Relaxed structures: I4/mmm Na3PaF8(110) on I-42d CuGaSe2(110)

1 cell of Na3PaF8(110) on 1 of CuGaSe2(110), with [1-11] along [1-11]; the film is strained by +4.3% and +3.1% in the plane and −3.9% along its normal. The learned potential PET-MAD placed the film on the substrate, for up to three pairs of terminations. DFT then relaxed up to 6 Å on each side of the interface, with the rest of the substrate held and the rest of the film rigid, and the same atoms of each slab alone.

The interface (12 Cu, 40 F, 12 Ga, 15 Na, 5 Pa and 24 Se atoms), relaxed in r2SCAN+rVV10:
108
Lattice="6.7912 0 0 -2.1829 6.4309 0 0 0 56" pbc="T T F"
Se 3.39 2.473 6.782
Se -1.146 5.7 7.124
Ga 3.076 0.388 7.702
Cu 5.298 3.41 7.727
Cu 2.5 3.028 8.924
Ga 6.724 0.004 9.121
Se 0.098 2.423 9.136
Se 2.306 5.522 9.132
Se 3.437 2.401 11.068
Ga -1.067 3.226 11.092
Se -1.071 5.647 11.112
Cu 1.205 6.423 11.077
Cu 0 0 13.071
Se 0.021 2.399 13.086
Ga 2.304 3.215 13.071
Se 2.343 5.639 13.055
Ga 3.396 0 15.048
Cu -1.091 3.215 15.048
Se -1.07 5.615 15.033
Se 3.435 2.424 15.064
Ga 0 0 17.026
Se 0.039 2.424 17.011
Cu 2.304 3.215 17.026
Se 2.326 5.615 17.042
Cu 3.396 0 19.004
Se 3.417 2.399 18.989
Ga -1.091 3.215 19.004
Se -1.052 5.639 19.019
Cu 0 0 20.982
Se 0.021 2.399 20.997
Ga 2.304 3.215 20.982
Se 2.343 5.639 20.967
Se -1.07 5.615 22.945
Ga 3.396 0 22.96
Se 3.435 2.424 22.975
Cu -1.091 3.215 22.96
Ga 0.012 0.003 24.93
Se 0.003 2.421 24.917
Cu 2.276 3.208 24.944
Se 2.338 5.617 24.967
Ga 5.6 3.191 26.897
Se -0.932 5.607 26.853
Se 3.316 2.392 26.964
Cu 1.392 6.417 27.042
Cu 6.465 0.147 28.23
Ga 2.028 3.407 28.771
Se -0.161 2.4 28.903
Se 2.343 5.707 29.118
F 2.399 2.721 30.581
Na 2.541 0.303 30.887
F 0.198 4.459 31.156
F 1.503 1.321 32.539
F 3.459 4.175 32.596
Na 5.861 0.359 32.703
Pa 1.392 3.582 32.659
F 1.579 5.856 32.697
F -0.573 2.659 32.853
F 0.352 4.42 34.415
Na 2.494 0.358 34.507
F 2.377 2.804 34.457
Na 4.798 3.565 34.49
F 4.777 1.134 34.645
F 4.667 6.008 34.557
F 1.176 1.037 36.323
Pa 5.865 0.357 36.388
F -0.849 2.577 36.373
Na 1.363 3.595 36.365
F 3.67 4.571 36.391
F 1.602 6.046 36.407
Na 2.475 0.381 38.222
F 4.789 1.165 38.152
Na 4.788 3.597 38.217
F -2.015 6.029 38.158
F 2.479 2.81 38.287
F 0.302 4.386 38.283
Na 5.876 0.38 40.043
F 1.384 1.361 40.044
F -0.725 2.891 40.042
Pa 1.389 3.597 40.041
F 3.504 4.311 40.041
F 1.391 5.83 40.043
F 2.472 2.814 41.803
F 0.302 4.38 41.797
Na 2.484 0.382 41.862
F 4.789 1.171 41.928
Na 4.779 3.596 41.868
F -2.008 6.025 41.932
Pa 5.876 0.382 43.687
F 1.2 1.095 43.687
F 5.878 2.614 43.688
Na 1.389 3.595 43.688
F 3.688 4.577 43.689
F 1.579 6.106 43.687
Na 2.47 0.374 45.545
F 4.853 1.188 45.482
F 4.722 6.005 45.48
Na 4.778 3.593 45.613
F 2.416 2.774 45.679
F 0.343 4.399 45.673
Na 5.864 0.37 47.284
F 1.221 1.212 47.377
F 1.53 5.963 47.369
F -0.687 2.847 47.463
Pa 1.376 3.587 47.464
F 3.44 4.332 47.466
Na 2.469 0.373 48.94
F 2.305 2.613 49.179
F 0.437 4.563 49.173

The strained slab of I4/mmm Na3PaF8(110) alone (40 F, 15 Na and 5 Pa atoms), relaxed in r2SCAN+rVV10:
60
Lattice="6.7912 0 0 -2.1829 6.4309 0 0 0 32" pbc="T T F"
F 2.263 2.605 6.844
F 0.429 4.566 6.846
Na 2.439 0.37 7.069
F -0.699 2.838 8.523
Pa 1.348 3.586 8.537
F 3.395 4.328 8.522
F 1.219 1.25 8.677
F 1.48 5.922 8.675
Na 5.834 0.374 8.78
F 2.398 2.821 10.331
F 0.295 4.354 10.327
Na 4.743 3.586 10.407
Na 2.44 0.371 10.501
F 4.809 1.18 10.597
F 4.672 5.995 10.596
F 1.139 1.085 12.335
Na 1.347 3.588 12.298
F 1.556 6.086 12.335
Pa 5.833 0.371 12.376
F 5.891 2.59 12.37
F 3.599 4.584 12.372
F 4.747 1.156 14.13
F 4.734 6.021 14.136
Na 2.433 0.373 14.201
Na 4.746 3.589 14.195
F 2.437 2.802 14.265
F 0.259 4.378 14.261
Na 5.833 0.372 16.021
F 1.341 1.353 16.023
F -0.768 2.882 16.02
Pa 1.347 3.589 16.02
F 3.462 4.302 16.02
F 1.348 5.822 16.021
Na 2.442 0.373 17.841
F 2.429 2.806 17.781
Na 4.737 3.588 17.846
F 0.26 4.372 17.776
F 4.746 1.163 17.907
F 4.741 6.017 17.911
Pa 5.834 0.373 19.665
F 1.158 1.087 19.665
F 5.835 2.606 19.666
Na 1.346 3.587 19.666
F 3.645 4.568 19.668
F 1.536 6.098 19.665
Na 2.427 0.366 21.524
F 4.81 1.179 21.46
F 4.679 5.997 21.458
Na 4.736 3.585 21.591
F 2.373 2.766 21.657
F 0.3 4.39 21.651
Na 5.822 0.361 23.262
F 1.487 5.955 23.348
F 1.178 1.204 23.355
F -0.73 2.838 23.441
Pa 1.333 3.578 23.443
F 3.397 4.323 23.445
Na 2.426 0.365 24.918
F 2.263 2.605 25.157
F 0.394 4.555 25.152
